Relaxed surfaces of SrSn2Se5 (Cmcm)

Miller indices refer to the conventional cell with roughly a = 3.9 Å, b = 13.5 Å, c = 16.5 Å. A slab's termination, or an adsorbate's site, needn't be the most stable one. Unless it was free, the lattice is the bulk crystal's, which may come from another functional.

A (001) slab (10 Se, 4 Sn and 2 Sr atoms), relaxed in r2SCAN+rVV10 with the first 6 atoms held:
16
Lattice="3.9022 0 0 1.9511 6.5928 0 0 0 29.616" pbc="T T F"
Se 1.951 5.752 12.883
Sn 3.902 3.912 13.175
Se 1.951 2.09 13.746
Se 3.902 4.503 15.87
Sn 1.951 2.68 16.441
Se 3.902 0.841 16.733
Se 1.951 2.019 7.511
Sn 3.902 3.607 8.372
Se 1.951 5.54 8.378
Sr 1.951 0.334 10.531
Se 3.902 2.698 10.782
Se 1.951 3.894 18.834
Sr 3.902 6.259 19.085
Se 3.902 1.053 21.238
Sn 1.951 2.986 21.244
Se 3.902 4.573 22.105

A (010) slab (20 Se, 8 Sn and 4 Sr atoms), relaxed in r2SCAN+rVV10:
32
Lattice="3.9022 0 0 0 16.3407 0 0 0 29.4634" pbc="T T F"
Sr 0 4.085 8.723
Se 1.951 1.794 8.962
Se 1.951 6.376 8.962
Se 0 9.311 10.247
Se 0 15.2 10.247
Se 1.951 12.256 10.794
Sn 0 1.387 10.927
Sn 0 6.783 10.927
Se 0 4.085 11.725
Sn 1.951 10.01 12.056
Sn 1.951 14.501 12.056
Se 1.951 1.01 12.726
Se 1.951 7.16 12.726
Se 0 10.145 13.919
Se 0 14.367 13.919
Sr 1.951 4.085 14.14
Sr 1.951 12.256 15.323
Se 0 1.974 15.544
Se 0 6.196 15.544
Se 1.951 9.181 16.738
Se 1.951 15.33 16.738
Sn 1.951 1.839 17.407
Sn 1.951 6.331 17.407
Se 0 12.256 17.739
Sn 0 9.557 18.536
Sn 0 14.954 18.536
Se 1.951 4.085 18.669
Se 0 1.141 19.217
Se 0 7.029 19.217
Se 1.951 9.965 20.502
Se 1.951 14.546 20.502
Sr 0 12.256 20.74

A (134) slab (50 Se, 20 Sn and 10 Sr atoms), relaxed in r2SCAN+rVV10 with the first 26 atoms held:
80
Lattice="8.8162 0 0 1.5468 20.0814 0 0 0 26.1537" pbc="T T F"
Se 6.854 6.194 11.088
Se 6.493 2.433 11.214
Se 9.445 11.406 11.225
Sn 3.3 11.782 11.201
Se 5.958 12.391 11.33
Se 2.858 14.203 12.449
Se 0.776 4.079 12.565
Sn 5.516 14.812 12.578
Se 8.187 15.188 12.554
Se 0.415 0.318 12.691
Se 1.518 7.673 12.735
Sr 4.602 7.598 12.84
Sn 6.56 0.418 13.054
Sn 6.934 4.398 13.099
Sr 1.624 17.3 13.314
Se 4.708 17.225 13.419
Se 4.264 4.498 13.463
Se 3.902 0.737 13.589
Se 6.854 9.71 13.6
Sn 9.525 10.086 13.576
Se 3.367 10.695 13.705
Se 9.084 12.507 14.824
Se 7.002 2.383 14.94
Se 5.597 13.492 14.929
Sn 2.926 13.115 14.952
Se 8.187 18.703 15.065
Se 4.189 7.495 6.53
Se 4.398 3.173 6.874
Se 6.738 10.935 7.311
Se 8.222 17.768 7.584
Se 4.144 18.591 7.73
Sr 5.23 0.518 8.325
Sr 9.559 11.446 8.257
Sn 1.708 18.571 8.344
Se 8.404 1.008 8.435
Sr 6.463 8.15 8.423
Se 8.064 14.238 8.387
Sn 3.054 7.772 8.646
Sn 2.853 3.678 8.656
Se 9.141 4.335 8.802
Se 9.422 8.239 8.838
Sn 5.982 12.832 8.805
Se 3.378 13.003 8.757
Se 5.324 15.95 10.132
Se 3.401 5.731 10.242
Sn 7.937 16.354 10.159
Se 1.821 16.819 10.246
Se 4.314 9.345 10.258
Se 2.951 1.908 10.492
Sn 0.271 2.087 10.729
Sn 0.638 6.1 10.844
Sr 4.351 18.818 10.862
Se 7.451 18.994 10.964
Se 7.59 5.904 15.19
Sr 1.874 6.08 15.292
Sn 5.587 18.797 15.31
Sn 4.408 2.729 15.424
Se 1.727 2.908 15.662
Se 4.405 8.079 15.908
Se 1.911 15.552 15.896
Se 2.824 19.166 15.912
Sn 7.105 8.544 15.995
Se 0.901 8.948 16.022
Sn 9.059 12.066 17.348
Se 5.619 16.659 17.315
Se 4.354 0.481 17.352
Se 2.848 11.895 17.397
Sn 1.826 1.138 17.498
Sn 3.171 17.125 17.508
Se 5.091 3.808 17.719
Sr 8.579 16.747 17.731
Sr 8.265 4.298 17.829
Sn 4.518 6.326 17.809
Se 6.977 10.66 17.767
Sr 5.483 13.451 17.897
Se 2.082 6.307 18.424
Se 6.82 7.13 18.57
Se 8.304 13.962 18.843
Se 0.281 1.644 19.28
Se 2.037 17.402 19.624
